Relaxed structures: Fm-3m TaC(100) on Fm-3m Rb2O(100)

9 cells of TaC(100) on 4 of Rb2O(100), with [01-1] along [011]; the film is strained by +0.3% and +0.3% in the plane and +0.1% along its normal. The learned potential PET-MAD placed the film on the substrate, for up to three pairs of terminations. DFT then relaxed up to 6 Å on each side of the interface, with the rest of the substrate held and the rest of the film rigid, and the same atoms of each slab alone.

The strained slab of Fm-3m TaC(100) alone (54 C and 54 Ta atoms), relaxed in r2SCAN+rVV10:
108
Lattice="9.4834 0 0 0 9.4834 0 0 0 25.6" pbc="T T F"
C 2.382 3.149 7.19
C 5.544 3.149 7.19
C 8.704 3.147 7.191
C 2.383 6.31 7.191
C 5.542 6.309 7.191
C 8.704 6.309 7.189
C 2.382 9.47 7.19
C 5.544 9.47 7.19
C 8.705 9.472 7.191
Ta 0.801 1.567 7.393
Ta 3.963 1.567 7.393
Ta 7.124 1.568 7.393
Ta 0.802 4.728 7.393
Ta 3.963 4.729 7.393
Ta 7.124 4.729 7.393
Ta 0.802 7.89 7.393
Ta 3.963 7.89 7.393
Ta 7.124 7.89 7.393
C 0.799 1.568 9.453
C 3.963 1.567 9.452
C 7.127 1.569 9.453
Ta 2.386 3.147 9.531
Ta 5.54 3.145 9.531
Ta 8.705 3.153 9.53
C 0.802 4.727 9.453
C 3.963 4.732 9.453
C 7.123 4.727 9.453
Ta 2.377 6.308 9.53
Ta 5.549 6.31 9.53
Ta 8.705 6.311 9.531
C 0.804 7.891 9.453
C 3.962 7.887 9.453
C 7.122 7.891 9.453
Ta 2.384 9.474 9.53
Ta 5.542 9.473 9.531
Ta 8.704 9.465 9.53
Ta 0.804 1.568 11.657
Ta 3.962 1.568 11.655
Ta 7.123 1.567 11.657
C 2.382 3.149 11.716
C 5.544 3.149 11.716
C 8.704 3.147 11.716
Ta 0.801 4.73 11.656
Ta 3.963 4.728 11.656
Ta 7.123 4.729 11.656
C 2.384 6.31 11.716
C 5.542 6.31 11.716
C 8.704 6.309 11.716
Ta 0.8 7.889 11.656
Ta 3.962 7.892 11.657
Ta 7.125 7.891 11.656
C 2.381 9.47 11.716
C 5.544 9.47 11.716
C 8.705 9.473 11.716
C 0.802 1.568 13.91
C 3.963 1.568 13.91
C 7.124 1.568 13.91
Ta 2.382 3.148 13.91
Ta 5.543 3.148 13.91
Ta 8.704 3.148 13.91
C 0.802 4.729 13.91
C 3.963 4.729 13.91
C 7.124 4.729 13.91
Ta 2.382 6.309 13.91
Ta 5.543 6.309 13.91
Ta 8.704 6.309 13.91
C 0.802 7.89 13.91
C 3.963 7.89 13.91
C 7.124 7.89 13.91
Ta 2.382 9.471 13.91
Ta 5.543 9.471 13.91
Ta 8.704 9.471 13.91
Ta 0.802 1.567 16.08
Ta 3.963 1.567 16.08
Ta 7.125 1.567 16.08
Ta 0.802 4.729 16.08
Ta 3.963 4.729 16.08
Ta 7.125 4.729 16.08
Ta 0.802 7.89 16.08
Ta 3.963 7.89 16.08
Ta 7.125 7.89 16.08
C 2.383 3.148 16.157
C 5.544 3.148 16.157
C 8.705 3.148 16.157
C 2.383 6.31 16.157
C 5.544 6.31 16.157
C 8.705 6.31 16.157
C 2.383 9.471 16.157
C 5.544 9.471 16.157
C 8.705 9.471 16.157
Ta 2.386 3.152 18.214
Ta 5.548 3.152 18.214
Ta 8.709 3.152 18.214
Ta 2.386 6.313 18.214
Ta 5.548 6.313 18.214
Ta 8.709 6.313 18.214
Ta 2.386 9.474 18.214
Ta 5.548 9.474 18.214
Ta 8.709 9.474 18.214
C 0.805 1.57 18.433
C 3.967 1.57 18.433
C 7.128 1.57 18.433
C 0.805 4.731 18.433
C 3.967 4.731 18.433
C 7.128 4.731 18.433
C 0.805 7.892 18.433
C 3.967 7.892 18.433
C 7.128 7.892 18.433
